Relaxed point defects in Mg2As2O7 (C2/c)

Each is one defect in a periodic cell, named by the atoms that it adds and removes. Nearby atoms may have rearranged, and its site needn't be the most stable one. Unless it was free, the lattice is the bulk crystal's, which may come from another functional.

One O vacancy (As16Mg16O55), relaxed in r2SCAN:
87
Lattice="-3.8019 0 -9.5027 6.5675 -8.5246 0.3632 -16.937 0 -10.2291" pbc="T T T"
As -16.481 -4.188 -17.667
As -13.245 -4.188 -16.5
As -9.974 -8.497 -16.382
O -15.933 -4.251 -16.088
O -16.776 -1.361 -15.841
O -13.674 -2.809 -15.65
O -13.524 -5.597 -15.635
O -10.397 -7.133 -15.506
Mg -15.597 -2.642 -14.781
Mg -12.347 -6.946 -14.621
Mg -12.415 -1.599 -14.548
Mg -9.232 -5.897 -14.367
O -10.973 -2.814 -13.678
O -14.348 -1.376 -13.7
O -11.184 -5.593 -13.551
O -8.089 -7.15 -13.367
O -8.731 -4.295 -13.131
O -5.489 -8.446 -12.978
As -11.322 -4.145 -12.721
O -9.688 -0.345 -12.503
As -8.101 -8.518 -12.446
O -12.962 -3.78 -12.332
O -16.235 -0.345 -12.162
O -6.394 -4.714 -11.969
As -8.045 -4.361 -11.598
As -4.688 -8.518 -11.493
O -10.667 -4.211 -11.178
O -7.3 -8.446 -10.96
O -14.95 -2.814 -10.987
O -11.576 -1.376 -10.965
O -7.467 0 -10.955
O -11.622 -7.17 -10.924
O -4.057 -4.295 -10.807
O -8.483 -5.718 -10.72
O -8.226 -2.95 -10.719
O -4.699 -7.15 -10.571
O -5.215 -1.479 -10.59
O -1.604 -5.593 -10.387
Mg -13.509 -1.599 -10.116
Mg -10.436 -5.835 -9.884
Mg -10.327 -2.642 -9.884
Mg -7.071 -1.628 -9.653
Mg -3.556 -5.897 -9.572
Mg -7.419 -6.969 -9.54
Mg -3.914 -2.706 -9.495
Mg -0.441 -6.946 -9.317
O -12.249 -2.809 -9.015
O -9.147 -1.361 -8.823
O -13.432 -0.061 -8.761
O -9.376 -7.153 -8.744
O -6.2 -5.7 -8.603
O -9.991 -4.251 -8.577
O -5.855 -2.95 -8.636
O -2.392 -7.133 -8.432
O -2.967 -1.368 -8.379
O -6.566 -0.02 -8.416
O 0.735 -5.597 -8.303
O -3.595 -4.397 -8.213
As -6.183 -4.304 -7.711
As -2.815 -8.497 -7.557
O -1.234 -3.906 -7.376
O -4.493 -8.215 -7.218
As 3.304 -8.521 -7.125
O -7.753 -3.906 -7.06
As -2.803 -4.304 -6.725
As 0.845 -8.521 -6.585
O -8.69 -0.061 -6.401
O -5.391 -4.397 -6.223
O -6.019 -1.368 -6.057
O -2.421 -0.02 -6.019
O -2.786 -5.7 -5.833
O -3.131 -2.95 -5.8
O 0.389 -7.153 -5.691
Mg -1.568 -6.969 -4.895
Mg -5.073 -2.706 -4.941
Mg -1.915 -1.628 -4.783
Mg 1.449 -5.835 -4.552
O -3.771 -1.479 -3.846
O -0.504 -5.718 -3.716
O -0.761 -2.95 -3.717
O 2.635 -7.17 -3.512
O -1.519 0 -3.481
O 1.681 -4.211 -3.258
As -4.194 -0.075 -3.039
As -0.942 -4.361 -2.838
As -0.991 -0.075 -1.894
As 2.336 -4.145 -1.714
